Relaxed crystal structures

La2V2C3 (C2/m), relaxed in r2SCAN:
{"group": "C2/m", "cell": {"a": 10.687, "b": 3.663, "c": 5.93, "beta": 105.21}, "sites": [["La", "4i", 0.4033, 0, 0.6779], ["V", "4i", 0.1599, 0, 0.9009], ["C", "2a", 0, 0, 0], ["C", "4i", 0.3023, 0, 0.2032]]}

VCr2C2 (Cmcm), relaxed in r2SCAN:
{"group": "Cmcm", "cell": {"a": 2.898, "b": 9.322, "c": 7.053}, "sites": [["V", "4c", 0, 0.4071, 0.25], ["Cr", "8f", 0, 0.1411, 0.0781], ["C", "4b", 0, 0.5, 0], ["C", "4c", 0, 0.7609, 0.25]]}

La3VC3 (Cmcm), relaxed in r2SCAN:
{"group": "Cmcm", "cell": {"a": 8.965, "b": 10.803, "c": 5.601}, "sites": [["La", "8g", 0.2971, 0.3814, 0.25], ["La", "4c", 0, 0.615, 0.25], ["V", "4c", 0, 0.1966, 0.25], ["C", "8g", 0.1924, 0.1239, 0.25], ["C", "4c", 0, 0.3751, 0.25]]}
